Relaxed structures from a DFT study of interstitial H in amorphous Ga-Zn oxide (Ga:Zn = 2:1)

They can include metastable forms and reference structures, such as a clean host or a free molecule. Learned potentials proposed many of the starting structures, and made any amorphous part.

A periodic cell (Ga48HO96Zn24, charge +1), relaxed in r2SCAN:
169
Lattice="12.6909 0 0 0 12.6909 0 0 0 12.6909" pbc="T T T"
Ga 10.425 1.997 0.074
O 3.861 2.328 0.131
Ga 10.429 11.524 0.096
O 11.591 0.445 0.18
O 3.376 6.212 0.337
O 5.427 9.247 0.299
O 8.234 9.832 0.301
Ga 7.679 0.644 0.521
Ga 5.528 2.978 0.465
O 7.337 7.272 0.523
Ga 7.49 5.45 0.568
Ga 8.965 8.169 0.622
Zn 1.137 10.52 0.592
Ga 2.223 2.715 0.809
O 1.171 4.229 0.808
O 3.462 11.999 0.852
O 8.877 1.91 1.061
Ga 4.212 10.357 1.077
O 2.767 9.153 1.169
O 12.353 8.891 1.336
O 11.527 5.801 1.483
O 11.332 2.686 1.575
O 1.497 1.34 1.822
Ga 12.323 4.167 1.846
Zn 5.967 7.95 1.768
O 10.102 10.776 1.762
Ga 0.181 7.162 1.858
O 7.153 12.178 1.857
Ga 3.203 5.665 2.05
Ga 8.173 10.61 2.088
O 0.57 11.513 2.204
O 6.038 3.096 2.282
O 8.013 5.378 2.319
O 9.607 8.129 2.338
Ga 2.806 0.129 2.416
Ga 12.503 0.555 2.376
O 3.286 3.88 2.462
O 1.76 6.644 2.674
Ga 11.099 9.219 2.665
Zn 9.695 2.022 2.818
O 4.534 7.015 2.806
O 6.977 9.268 2.909
O 4.785 10.599 2.857
O 10.716 0.423 2.991
O 4.298 1.062 2.957
Zn 2.912 8.284 2.96
H 5.609 10.047 2.98
Zn 5.734 12.443 3.204
Ga 7.277 4.026 3.273
Ga 4.504 2.836 3.373
Zn 8.993 6.67 3.531
O 0.006 4.213 3.604
O 12.006 7.595 3.645
O 8.488 2.849 4.018
Ga 0.94 10.808 3.995
O 8.635 10.917 3.968
O 2.499 11.879 3.952
O 11.591 10.35 4.102
Ga 10.286 11.733 4.109
O 0.306 1.039 4.188
O 1.672 9.093 4.163
O 9.995 5.319 4.446
Zn 11.783 5.753 4.534
Zn 5.198 6.277 4.473
Ga 12.631 2.744 4.644
Ga 7.722 9.428 4.631
O 6.606 4.967 4.704
Ga 0.575 7.912 5.033
O 4.999 2.947 5.107
O 8.45 7.822 5.053
O 5.572 12.383 5.171
Ga 9.445 3.832 5.285
O 10.922 2.69 5.447
Zn 3.759 11.51 5.389
O 3.535 5.513 5.458
O 0.644 6.168 5.622
Zn 1.413 0.406 5.705
O 1.206 3.154 5.893
Ga 1.911 4.882 5.929
O 0.806 11.185 5.882
O 10.441 12.293 5.886
Zn 4.836 1.357 6.128
O 5.357 7.321 6.12
O 6.646 9.899 6.079
Ga 6.436 3.788 6.205
O 3.594 9.858 6.334
Zn 11.719 10.341 6.303
O 3.171 0.461 6.523
Ga 10.894 1.242 6.581
O 9.726 9.747 6.639
Ga 6.441 11.674 6.643
O 8.365 4.098 6.719
Ga 9.182 7.995 6.743
O 0.049 8.662 6.671
Ga 5.134 9.009 6.746
Ga 4.355 6.055 7.037
O 6.463 2.111 7.099
O 10.53 6.767 7.093
O 8.024 12.421 7.078
O 12.675 1.1 7.173
Zn 1.832 10.043 7.224
Ga 9.518 11.385 7.492
O 5.567 4.767 7.557
Ga 0.955 2.903 7.811
O 2.057 4.516 7.763
Zn 9.06 5.461 7.859
Ga 7.892 1.426 8.002
O 9.76 1.555 8.005
Ga 11.933 7.633 8.017
O 5.25 11.693 8.017
O 8.112 7.268 8.137
O 11.45 11.262 8.127
O 3.332 6.846 8.324
Zn 3.131 0.417 8.482
Ga 0.061 12.515 8.539
O 12.043 3.442 8.555
O 5.333 8.711 8.606
O 1.669 11.704 8.783
O 2.029 1.946 8.922
O 1.905 9.12 8.925
Ga 1.953 5.845 9.009
O 0.236 6.453 9.002
Ga 6.657 7.575 9.247
Ga 5.939 4.377 9.344
O 9.097 11.046 9.297
O 11.022 8.435 9.429
Ga 3.593 8.492 9.397
Zn 10.977 2.119 9.465
Zn 11.711 5.032 9.522
O 7.583 3.597 9.587
O 7.349 0.819 9.657
O 9.763 5.475 9.7
Zn 10.853 10.328 9.777
Ga 5.048 11.395 9.791
O 12.037 0.598 10.048
O 5.912 6.088 10.05
Zn 9.434 7.549 10.078
O 4.233 0.35 10.244
O 4.748 3.27 10.168
Zn 2.806 2.991 10.33
Ga 1.901 10.505 10.294
Zn 5.78 1.653 10.437
O 3.777 10.238 10.393
Ga 8.083 12.026 10.404
O 2.133 4.876 10.598
O 7.637 8.364 10.601
Ga 8.929 4.077 10.669
O 3.552 7.538 10.948
O 6.53 11.087 10.894
O 10.07 2.655 11.096
O 11.929 4.922 11.487
Ga 0.35 0.614 11.566
Zn 4.671 6.001 11.593
O 11.269 10.433 11.635
O 1.276 9.316 11.656
O 1.502 11.88 11.66
O 1.582 1.972 11.793
Ga 6.825 9.493 11.818
Zn 3.227 0.446 11.929
Ga 1.002 5.272 11.963
Zn 12.09 8.655 11.958
O 10.251 7.543 12.1
O 8.897 12.41 12.063
O 6.413 1.586 12.331
O 9.025 4.923 12.346
Ga 2.476 7.914 12.384
Ga 10.69 5.779 12.501
O 5.975 4.688 12.606
O 0.795 6.986 12.626

A periodic cell (Ga48HO96Zn24, charge +1), relaxed in HSE06:
169
Lattice="12.6909 0 0 0 12.6909 0 0 0 12.6909" pbc="T T T"
O 11.575 0.445 0.144
Ga 10.427 1.996 0.06
O 3.862 2.335 0.144
Ga 10.422 11.532 0.084
O 3.376 6.213 0.338
O 5.434 9.259 0.299
O 8.232 9.827 0.307
Ga 7.678 0.64 0.513
Ga 5.527 2.983 0.473
O 7.343 7.267 0.539
Ga 7.496 5.449 0.579
Ga 8.963 8.169 0.629
Zn 1.168 10.533 0.59
Ga 2.216 2.696 0.8
O 1.168 4.206 0.794
O 3.447 11.99 0.855
O 8.887 1.887 1.047
Ga 4.217 10.358 1.078
O 2.778 9.154 1.168
O 12.354 8.888 1.339
O 11.318 2.702 1.549
O 11.544 5.797 1.479
O 1.502 1.33 1.832
Ga 12.327 4.158 1.836
Zn 5.971 7.961 1.772
O 10.101 10.786 1.75
Ga 0.183 7.163 1.854
O 7.165 12.185 1.857
Ga 3.212 5.668 2.047
Ga 8.178 10.617 2.084
O 0.58 11.502 2.22
O 6.038 3.102 2.286
O 8.012 5.374 2.326
O 9.613 8.134 2.339
Ga 2.822 0.129 2.423
Ga 12.534 0.535 2.424
O 3.295 3.893 2.471
O 1.761 6.64 2.661
Ga 11.1 9.225 2.658
Zn 9.71 2.023 2.794
O 4.536 7.011 2.811
O 4.804 10.611 2.843
O 6.981 9.283 2.909
O 10.746 0.427 3.003
O 4.304 1.067 2.957
Zn 2.905 8.274 2.956
H 5.623 10.061 2.967
Zn 5.743 12.451 3.207
Ga 7.279 4.022 3.277
Ga 4.505 2.842 3.373
Zn 8.998 6.67 3.539
O 12.684 4.192 3.593
O 12.013 7.596 3.637
O 8.507 2.857 4
Ga 0.958 10.796 4.003
O 8.645 10.916 3.96
O 2.507 11.875 3.952
O 11.592 10.349 4.095
Ga 10.292 11.731 4.104
O 0.33 1.051 4.206
O 1.673 9.081 4.172
O 10 5.322 4.46
Zn 11.793 5.747 4.496
Zn 5.181 6.267 4.487
Ga 7.727 9.434 4.624
Ga 12.63 2.747 4.66
O 6.596 4.955 4.703
Ga 0.564 7.91 5.033
O 4.999 2.945 5.104
O 8.444 7.832 5.053
O 5.579 12.381 5.175
Ga 9.447 3.83 5.28
O 10.921 2.684 5.45
Zn 3.764 11.518 5.401
O 3.532 5.503 5.486
O 0.645 6.168 5.604
Zn 1.415 0.399 5.725
O 1.193 3.168 5.907
Ga 1.902 4.891 5.943
O 0.81 11.176 5.88
O 10.442 12.29 5.879
Zn 4.844 1.358 6.122
O 5.336 7.32 6.127
O 6.642 9.894 6.066
Ga 6.436 3.789 6.209
O 3.604 9.862 6.338
Zn 11.716 10.339 6.3
O 3.177 0.463 6.535
Ga 10.892 1.235 6.577
O 9.718 9.745 6.64
Ga 6.446 11.662 6.637
O 8.366 4.102 6.707
Ga 9.166 8 6.745
O 0.034 8.655 6.667
Ga 5.136 9.007 6.748
O 6.475 2.111 7.09
Ga 4.354 6.052 7.054
O 10.509 6.774 7.096
O 8.026 12.411 7.065
O 12.667 1.095 7.176
Zn 1.843 10.035 7.224
Ga 9.518 11.381 7.486
O 5.569 4.765 7.562
Ga 0.94 2.914 7.819
O 2.031 4.527 7.771
Zn 9.05 5.469 7.856
Ga 7.891 1.406 7.988
O 9.754 1.545 7.992
Ga 11.911 7.633 8.01
O 5.273 11.672 8.016
O 8.095 7.272 8.131
O 11.441 11.262 8.121
O 3.33 6.835 8.341
Zn 3.106 0.424 8.494
Ga 0.05 12.507 8.535
O 12.032 3.442 8.562
O 5.329 8.7 8.603
O 1.655 11.702 8.79
O 2.026 1.966 8.918
O 1.917 9.12 8.927
Ga 1.936 5.855 9.011
O 0.222 6.458 8.989
Ga 5.941 4.383 9.349
Ga 6.655 7.578 9.252
O 9.09 11.06 9.287
O 11.001 8.434 9.414
Ga 3.597 8.488 9.405
Zn 10.964 2.11 9.459
Zn 11.706 5.035 9.528
O 7.348 0.819 9.646
O 7.577 3.614 9.611
O 9.756 5.477 9.701
Zn 10.831 10.319 9.77
Ga 5.049 11.395 9.784
O 12.048 0.605 10.037
O 5.905 6.093 10.045
Zn 9.431 7.539 10.088
O 4.236 0.344 10.241
O 4.751 3.273 10.163
Zn 2.809 3.012 10.316
Ga 1.906 10.497 10.294
Zn 5.782 1.655 10.444
O 3.778 10.242 10.381
Ga 8.074 12.027 10.394
O 2.113 4.886 10.596
O 7.629 8.359 10.608
Ga 8.93 4.086 10.676
O 6.531 11.081 10.882
O 3.563 7.553 10.962
O 10.072 2.668 11.091
O 11.929 4.939 11.491
Ga 0.344 0.6 11.56
Zn 4.679 6.012 11.601
O 11.254 10.435 11.627
O 1.283 9.313 11.658
O 1.493 11.868 11.655
O 1.597 1.937 11.796
Ga 6.831 9.5 11.819
Zn 3.219 0.444 11.925
Ga 0.999 5.276 11.971
Zn 12.091 8.676 11.978
O 10.247 7.542 12.114
O 8.88 12.398 12.053
O 6.41 1.591 12.34
O 9.027 4.931 12.351
Ga 2.476 7.913 12.388
Ga 10.69 5.784 12.509
O 5.983 4.688 12.621
O 0.803 6.986 12.632

A periodic cell (Ga48HO96Zn24, charge +1), relaxed in r2SCAN:
169
Lattice="12.6909 0 0 0 12.6909 0 0 0 12.6909" pbc="T T T"
Ga 10.438 1.999 0.088
Ga 10.422 11.531 0.128
O 11.6 0.443 0.2
O 3.877 2.301 0.179
O 3.326 6.174 0.305
O 5.419 9.215 0.295
O 8.216 9.837 0.33
Ga 7.681 0.653 0.527
Ga 5.532 2.984 0.49
O 7.351 7.272 0.544
Ga 7.498 5.452 0.585
Ga 8.97 8.178 0.639
Zn 1.027 10.419 0.585
Ga 2.228 2.698 0.82
O 1.169 4.201 0.817
O 3.626 11.999 0.911
O 8.892 1.893 1.083
O 2.654 9.137 1.059
Ga 4.143 10.265 1.05
O 12.32 8.894 1.31
O 11.538 5.816 1.503
O 11.324 2.708 1.583
O 1.539 1.298 1.828
Zn 5.982 7.955 1.786
O 10.08 10.793 1.794
Ga 12.326 4.178 1.857
Ga 0.214 7.189 1.852
O 7.129 12.204 1.892
Ga 3.222 5.705 2.053
Ga 8.15 10.615 2.118
O 0.56 11.479 2.219
O 6.054 3.076 2.311
O 8.034 5.37 2.334
Ga 2.878 0.117 2.428
Ga 12.54 0.526 2.402
O 9.591 8.145 2.363
O 3.292 3.908 2.475
O 1.807 6.727 2.672
Ga 11.102 9.213 2.679
Zn 9.734 2.035 2.829
O 4.586 6.946 2.781
O 6.939 9.317 2.938
O 4.405 10.021 2.918
O 10.746 0.43 3.012
O 4.332 1.082 3.022
Zn 3.025 8.407 2.981
H 5.357 9.819 3.093
Zn 5.923 0.009 3.296
Ga 7.297 4.02 3.289
Ga 4.497 2.881 3.399
Zn 8.994 6.673 3.549
O 0.013 4.215 3.614
O 12.012 7.6 3.639
O 8.508 2.84 4.031
Ga 0.948 10.808 4.003
O 8.617 10.952 3.995
O 2.508 11.892 3.96
O 11.578 10.345 4.121
Ga 10.288 11.735 4.114
O 0.332 1.046 4.198
O 1.663 9.101 4.169
O 9.997 5.333 4.482
Zn 11.791 5.76 4.52
Zn 5.212 6.257 4.469
Ga 7.717 9.446 4.645
Ga 12.641 2.745 4.655
O 6.632 4.958 4.725
Ga 0.585 7.912 5.029
O 5.028 2.938 5.126
O 8.45 7.839 5.064
O 5.6 12.372 5.165
Ga 9.459 3.831 5.301
Zn 3.776 11.5 5.369
O 10.936 2.691 5.464
O 3.553 5.483 5.459
O 0.653 6.169 5.616
Zn 1.433 0.41 5.713
O 1.218 3.152 5.901
Ga 1.916 4.886 5.934
O 0.812 11.193 5.89
O 10.446 12.296 5.897
O 5.367 7.306 6.116
O 6.653 9.898 6.107
Zn 4.836 1.365 6.165
Ga 6.459 3.786 6.228
O 3.617 9.861 6.33
Zn 11.723 10.339 6.307
O 3.192 0.442 6.529
Ga 10.906 1.242 6.597
O 8.384 4.089 6.742
O 0.047 8.659 6.676
Ga 5.141 8.99 6.745
O 9.732 9.749 6.664
Ga 6.444 11.668 6.671
Ga 9.182 8.001 6.756
Ga 4.367 6.036 7.035
O 6.475 2.104 7.115
O 10.534 6.789 7.136
O 8.025 12.424 7.093
O 12.686 1.098 7.186
Zn 1.841 10.036 7.195
Ga 9.527 11.394 7.501
O 5.584 4.762 7.576
Ga 0.967 2.905 7.82
O 2.058 4.519 7.767
Zn 9.075 5.462 7.875
Ga 7.905 1.426 8.026
O 9.774 1.543 8.027
Ga 11.95 7.649 8.047
O 5.246 11.713 8.037
O 11.459 11.264 8.139
O 8.119 7.269 8.158
O 3.338 6.836 8.307
Zn 3.145 0.402 8.495
O 12.056 3.434 8.575
O 5.339 8.706 8.608
Ga 0.071 12.516 8.553
O 1.676 11.712 8.818
O 2.054 1.942 8.913
O 1.926 9.125 8.886
Ga 1.967 5.843 9.022
O 0.248 6.453 9.019
Ga 6.658 7.571 9.264
O 9.099 11.051 9.306
Ga 5.944 4.374 9.367
Ga 3.594 8.483 9.379
Zn 10.999 2.107 9.49
Zn 11.726 5.028 9.54
O 11.067 8.437 9.507
O 7.591 3.599 9.602
O 7.353 0.818 9.677
O 9.774 5.472 9.715
Zn 10.855 10.352 9.795
Ga 5.041 11.382 9.809
O 12.063 0.586 10.076
O 5.909 6.087 10.072
Zn 9.436 7.543 10.081
O 4.752 3.266 10.191
O 4.237 0.337 10.274
Zn 2.808 2.968 10.342
Ga 1.894 10.487 10.292
O 3.773 10.216 10.409
Ga 8.08 12.019 10.418
Zn 5.779 1.645 10.455
O 2.118 4.845 10.595
O 7.641 8.363 10.613
Ga 8.94 4.073 10.684
O 3.506 7.5 10.91
O 6.53 11.077 10.902
O 10.068 2.639 11.107
O 11.926 4.899 11.506
Ga 0.375 0.576 11.599
Zn 4.654 5.993 11.603
O 1.19 9.269 11.558
O 11.25 10.445 11.659
O 1.53 11.838 11.731
O 1.609 1.94 11.805
Zn 12.032 8.611 11.841
Ga 6.822 9.486 11.831
Zn 3.254 0.408 11.975
Ga 1.009 5.246 11.976
O 10.236 7.53 12.11
O 8.882 12.4 12.085
O 6.424 1.603 12.344
Ga 2.415 7.888 12.327
O 9.03 4.913 12.363
Ga 10.698 5.772 12.524
O 5.974 4.694 12.638
O 0.76 6.963 12.614

A periodic cell (Ga48HO96Zn24, charge +1), relaxed in HSE06:
169
Lattice="12.6909 0 0 0 12.6909 0 0 0 12.6909" pbc="T T T"
Ga 10.438 1.997 0.073
Ga 10.411 11.54 0.115
O 11.579 0.442 0.162
O 3.875 2.313 0.189
O 3.322 6.172 0.304
O 5.427 9.227 0.291
O 8.214 9.833 0.335
Ga 7.676 0.649 0.521
Ga 5.529 2.991 0.499
Ga 7.504 5.453 0.595
O 7.359 7.269 0.559
Ga 8.969 8.18 0.646
Zn 1.048 10.423 0.586
Ga 2.217 2.674 0.806
O 1.166 4.177 0.805
O 3.617 11.993 0.914
Ga 4.147 10.265 1.046
O 8.901 1.867 1.071
O 2.661 9.139 1.051
O 12.325 8.898 1.313
O 11.558 5.812 1.5
O 11.308 2.726 1.556
O 1.544 1.289 1.842
Ga 12.33 4.17 1.846
Zn 5.985 7.969 1.789
O 10.077 10.803 1.782
Ga 0.221 7.192 1.85
O 7.136 12.212 1.894
Ga 3.232 5.711 2.051
Ga 8.152 10.624 2.114
O 0.574 11.47 2.241
O 6.055 3.082 2.316
O 8.033 5.366 2.339
Ga 2.896 0.118 2.437
O 9.601 8.15 2.362
Ga 12.573 0.506 2.455
O 3.303 3.927 2.492
O 1.813 6.731 2.66
Ga 11.104 9.22 2.673
Zn 9.75 2.036 2.806
O 4.592 6.943 2.784
O 6.944 9.333 2.936
O 4.413 10.008 2.903
O 10.778 0.434 3.025
O 4.341 1.09 3.021
Zn 3.027 8.405 2.976
H 5.361 9.819 3.08
Zn 5.938 0.03 3.305
Ga 7.299 4.019 3.293
Ga 4.498 2.888 3.401
O -0.001 4.192 3.603
Zn 8.999 6.673 3.556
O 12.021 7.603 3.629
O 8.525 2.847 4.015
Ga 0.972 10.798 4.014
O 8.626 10.953 3.987
O 2.522 11.891 3.964
O 11.578 10.344 4.114
Ga 10.294 11.733 4.109
O 0.356 1.057 4.221
O 1.668 9.091 4.179
O 10.003 5.334 4.49
Zn 11.8 5.755 4.484
Zn 5.193 6.246 4.481
Ga 7.721 9.452 4.636
Ga 12.64 2.749 4.672
O 6.622 4.946 4.722
Ga 0.578 7.91 5.026
O 5.031 2.935 5.124
O 8.444 7.849 5.062
O 5.61 12.373 5.172
Ga 9.462 3.83 5.295
Zn 3.783 11.512 5.389
O 10.935 2.685 5.466
O 3.549 5.472 5.487
O 0.654 6.168 5.596
Zn 1.435 0.404 5.738
O 1.206 3.166 5.916
Ga 1.908 4.892 5.948
O 0.819 11.184 5.889
O 10.447 12.293 5.891
O 5.346 7.304 6.122
O 6.649 9.893 6.093
Zn 4.845 1.366 6.164
Ga 6.46 3.787 6.231
O 3.628 9.864 6.334
Zn 11.72 10.336 6.302
O 3.199 0.447 6.547
Ga 10.904 1.234 6.593
O 8.386 4.096 6.728
O 0.036 8.65 6.669
Ga 5.145 8.987 6.747
O 9.724 9.748 6.663
Ga 6.452 11.655 6.668
Ga 9.167 8.005 6.755
O 6.489 2.105 7.107
Ga 4.366 6.033 7.051
O 10.514 6.794 7.131
O 8.029 12.414 7.081
O 12.678 1.092 7.191
Zn 1.852 10.02 7.191
Ga 9.529 11.389 7.495
O 5.585 4.758 7.58
Ga 0.952 2.916 7.829
O 2.034 4.53 7.774
Zn 9.067 5.471 7.87
Ga 7.904 1.406 8.013
O 9.769 1.534 8.015
Ga 11.928 7.646 8.036
O 5.27 11.693 8.037
O 8.102 7.272 8.148
O 11.451 11.261 8.132
O 3.338 6.825 8.325
Zn 3.117 0.41 8.512
Ga 0.059 12.507 8.549
O 12.045 3.434 8.582
O 5.336 8.694 8.605
O 1.66 11.71 8.831
O 2.049 1.963 8.912
O 1.938 9.124 8.885
Ga 1.95 5.852 9.023
O 0.234 6.457 9.002
Ga 6.657 7.572 9.267
O 9.094 11.066 9.296
Ga 5.946 4.379 9.371
Ga 3.598 8.479 9.386
Zn 10.987 2.099 9.484
Zn 11.723 5.031 9.548
O 11.041 8.436 9.48
O 7.586 3.617 9.625
O 7.351 0.819 9.667
O 9.768 5.475 9.715
Zn 10.834 10.339 9.787
Ga 5.041 11.381 9.803
O 12.07 0.59 10.066
O 5.903 6.091 10.066
Zn 9.434 7.533 10.089
O 4.755 3.269 10.185
O 4.239 0.331 10.271
Zn 2.812 2.989 10.331
Ga 1.896 10.476 10.29
O 3.773 10.22 10.397
Ga 8.07 12.021 10.407
Zn 5.779 1.647 10.464
O 2.1 4.856 10.594
O 7.635 8.357 10.619
Ga 8.942 4.085 10.69
O 3.517 7.516 10.923
O 6.53 11.068 10.887
O 10.07 2.656 11.102
O 11.929 4.917 11.512
Ga 0.366 0.558 11.593
Zn 4.66 6.002 11.609
O 1.191 9.261 11.554
O 11.23 10.446 11.651
O 1.517 11.822 11.732
O 1.62 1.902 11.806
Ga 6.829 9.491 11.83
Zn 12.029 8.632 11.875
Zn 3.244 0.4 11.971
Ga 1.009 5.251 11.986
O 10.236 7.531 12.124
O 8.861 12.388 12.075
Ga 2.413 7.887 12.327
O 6.419 1.609 12.355
O 9.034 4.926 12.366
Ga 10.701 5.777 12.532
O 0.766 6.963 12.623
O 5.982 4.695 12.652

A periodic cell (Ga48HO96Zn24, charge +1), relaxed in r2SCAN:
169
Lattice="12.6909 0 0 0 12.6909 0 0 0 12.6909" pbc="T T T"
Ga 10.416 2.012 0.061
O 3.884 2.371 0.099
O 11.559 0.458 0.194
Ga 10.39 11.556 0.154
O 3.414 6.325 0.297
O 5.368 9.268 0.298
O 8.241 9.88 0.338
Ga 7.677 0.663 0.515
Ga 5.557 3.003 0.455
Ga 7.484 5.522 0.636
O 7.3 7.331 0.619
Zn 0.999 10.405 0.595
Ga 8.935 8.197 0.681
O 1.185 4.208 0.794
Ga 2.275 2.726 0.877
O 2.593 9.146 0.973
O 3.585 11.988 0.952
O 8.885 1.896 1.075
Ga 4.1 10.25 1.183
O 12.339 8.916 1.303
O 11.3 2.727 1.546
O 11.567 5.808 1.528
Ga 12.351 4.148 1.82
Ga 0.239 7.204 1.826
O 10.092 10.815 1.829
O 1.548 1.353 1.908
Zn 5.907 8.13 1.921
O 7.151 12.231 1.891
Ga 3.275 5.732 2.015
Ga 8.169 10.65 2.147
O 6.077 3.087 2.28
O 0.593 11.508 2.254
O 3.321 3.911 2.396
O 8.089 5.381 2.367
O 9.665 8.099 2.357
Ga 2.849 0.119 2.462
Ga 12.573 0.544 2.478
O 1.832 6.722 2.635
Ga 11.124 9.212 2.685
Zn 9.765 2.045 2.803
O 4.616 6.88 2.787
O 7.095 9.303 2.917
O 4.337 1.095 2.955
Zn 2.963 8.382 2.974
O 4.324 9.841 2.979
O 10.785 0.453 3.055
Zn 5.939 0.043 3.265
Ga 7.312 4.022 3.28
Ga 4.514 2.885 3.359
O 0.056 4.121 3.574
Zn 9.032 6.675 3.585
O 12.055 7.605 3.634
O 8.564 2.879 3.998
Ga 0.931 10.807 4.04
O 8.628 10.999 4.04
O 2.528 11.896 4.016
O 11.59 10.339 4.136
Ga 10.308 11.739 4.136
O 1.643 9.102 4.233
O 0.376 1.034 4.271
Zn 11.928 5.718 4.319
Zn 5.227 6.228 4.462
O 10.095 5.401 4.642
Ga 7.745 9.452 4.638
Ga 12.679 2.734 4.734
O 6.614 4.905 4.726
Zn 4.053 10.848 4.663
O 5.049 2.844 5.079
O 8.464 7.839 5.084
Ga 0.56 7.917 5.109
O 5.543 12.25 5.08
Ga 9.48 3.825 5.315
O 10.945 2.674 5.47
O 3.58 5.425 5.475
O 0.677 6.151 5.582
Zn 1.595 0.376 5.671
O 0.793 11.216 5.916
O 10.46 12.265 5.932
O 1.203 3.215 5.992
Zn 4.774 1.243 6.082
Ga 1.936 4.924 6.051
O 5.441 7.267 6.115
O 6.686 9.867 6.119
Ga 6.428 3.69 6.205
H 10.378 6.139 6.177
O 3.71 9.851 6.292
Zn 11.728 10.313 6.364
Ga 10.918 1.224 6.61
Ga 6.386 11.641 6.631
O 3.143 0.59 6.694
O 8.332 3.989 6.706
O 12.595 8.592 6.708
O 9.73 9.692 6.736
Ga 9.118 7.971 6.813
Ga 5.203 8.937 6.76
Ga 4.418 6.012 7.014
O 6.434 2.012 7.09
O 10.254 6.514 7.076
O 7.996 12.366 7.058
O 12.675 1.142 7.232
Zn 2.054 10.364 7.161
Ga 9.507 11.363 7.498
O 5.597 4.717 7.57
Ga 0.97 2.933 7.902
O 2.106 4.534 7.882
Ga 7.896 1.358 7.957
O 9.761 1.521 8.021
Zn 8.783 5.315 8.036
O 5.266 11.698 8.048
O 3.294 6.896 8.15
O 11.469 11.265 8.174
O 8.095 7.285 8.256
Ga 0.057 8.156 8.507
Zn 3.134 0.507 8.582
O 12.045 3.514 8.607
O 5.31 8.703 8.631
Ga 0.063 12.553 8.559
O 1.709 9.126 8.749
O 1.673 11.711 8.82
O 1.953 1.948 9.079
Ga 2.156 5.836 9.197
O 0.441 6.508 9.183
Ga 6.636 7.608 9.347
Ga 3.496 8.458 9.273
O 9.078 11.052 9.312
Ga 5.935 4.379 9.372
Zn 11.735 5.192 9.44
Zn 10.991 2.158 9.473
O 7.702 3.903 9.495
O 11.263 8.51 9.625
O 7.38 0.87 9.669
O 9.819 5.574 9.749
Zn 10.841 10.439 9.848
Ga 5.007 11.317 9.784
O 5.78 6.116 10.045
O 12.039 0.607 10.088
Zn 9.516 7.578 10.076
O 4.801 3.214 10.171
O 3.662 10.134 10.234
O 4.204 0.261 10.32
Ga 1.818 10.536 10.318
Zn 5.749 1.562 10.445
Ga 8.045 12.032 10.406
Zn 2.843 2.911 10.472
Ga 8.998 4.171 10.726
O 2.203 4.76 10.719
O 3.187 7.336 10.687
O 7.64 8.374 10.678
O 6.494 11.07 10.889
O 10.03 2.668 11.09
O 11.882 4.92 11.482
O 1.136 9.239 11.464
Ga 0.333 0.573 11.622
Zn 4.64 5.989 11.603
O 11.257 10.497 11.698
Zn 11.975 8.633 11.808
O 1.481 11.812 11.75
O 1.617 1.863 11.904
Ga 0.95 5.224 11.946
Ga 6.816 9.512 11.892
Zn 3.219 0.398 12.031
O 10.213 7.562 12.131
O 8.859 12.408 12.068
O 6.416 1.595 12.323
Ga 2.369 7.884 12.265
O 9.026 4.967 12.413
O 6.01 4.712 12.62
Ga 10.704 5.812 12.552
O 0.749 6.942 12.609
